Relaxed surfaces of InSn2Sb (I-42d)

Miller indices refer to the conventional cell with roughly a = 6.7 Å, c = 13.3 Å. A slab's termination, or an adsorbate's site, needn't be the most stable one. Unless it was free, the lattice is the bulk crystal's, which may come from another functional.

A (001) slab with H added as an adsorbate (1 H, 4 In, 4 Sb and 8 Sn atoms), relaxed in RPBE with the first 10 atoms held:
17
Lattice="6.769 0 0 0 6.769 0 0 0 26.1714" pbc="T T F"
Sb 6.234 2.98 5.811
In 4.136 0.924 6.502
Sn 1.495 1.902 7.575
Sn 5.042 5.041 7.567
Sb 0 0 9.3
In 3.384 3.384 9.3
Sn 5.077 1.728 10.991
Sn 1.692 5.041 10.991
Sb 3.384 0 12.681
In 0 3.384 12.681
Sn 5.243 5.226 14.39
Sn 1.756 1.817 14.473
In 6.031 0.832 16.032
Sb 3.203 3.962 16.049
Sn 2.45 0.059 16.864
H 0.711 6.689 17.502
Sn 4.313 2.105 18.134

A (001) slab with H added as an adsorbate (1 H, 4 In, 4 Sb and 8 Sn atoms), relaxed in RPBE with the first 10 atoms held:
17
Lattice="6.769 0 0 0 6.769 0 0 0 26.1714" pbc="T T F"
Sb 6.234 2.98 5.811
In 4.136 0.924 6.502
Sn 1.495 1.902 7.575
Sn 5.042 5.041 7.567
Sb 0 0 9.3
In 3.384 3.384 9.3
Sn 5.077 1.728 10.991
Sn 1.692 5.041 10.991
Sb 3.384 0 12.681
In 0 3.384 12.681
Sn 1.618 1.704 14.408
Sn 5.18 5.069 14.368
Sb 3.257 3.588 16.009
In 6.657 0.048 16.195
Sn 4.314 1.222 17.46
Sn 2.195 5.82 17.744
H 4.501 1.846 19.098

A (001) slab with H added as an adsorbate (1 H, 4 In, 4 Sb and 8 Sn atoms), relaxed in RPBE with the first 10 atoms held:
17
Lattice="6.769 0 0 0 6.769 0 0 0 26.1714" pbc="T T F"
Sn 3.969 1.815 5.704
Sn 1.922 6.565 6.767
In 5.912 0.397 7.412
Sb 3.035 3.827 7.734
Sn 1.656 1.692 9.3
Sn 5.112 5.077 9.3
Sb 3.384 0 10.991
In 0 3.384 10.991
Sn 5.077 1.728 12.681
Sn 1.692 5.041 12.681
In 3.372 3.409 14.36
Sb 6.698 6.655 14.386
Sn 1.368 1.962 15.947
Sn 5.007 4.974 16.21
H 2.482 0.98 17.1
In 4.48 0.692 17.866
Sb 6.38 3.074 17.926

A (001) slab (4 In, 4 Sb and 8 Sn atoms), relaxed in RPBE with the first 10 atoms held:
16
Lattice="6.769 0 0 0 6.769 0 0 0 26.1714" pbc="T T F"
Sb 6.234 2.98 5.811
In 4.136 0.924 6.502
Sn 1.495 1.902 7.575
Sn 5.042 5.041 7.567
Sb 0 0 9.3
In 3.384 3.384 9.3
Sn 5.077 1.728 10.991
Sn 1.692 5.041 10.991
Sb 3.384 0 12.681
In 0 3.384 12.681
Sn 1.574 1.602 14.348
Sn 5.079 5.032 14.481
Sb 3.576 2.931 15.971
In 0.779 6.359 16.33
Sn 4.76 0.233 16.947
Sn 2.738 4.956 18.04
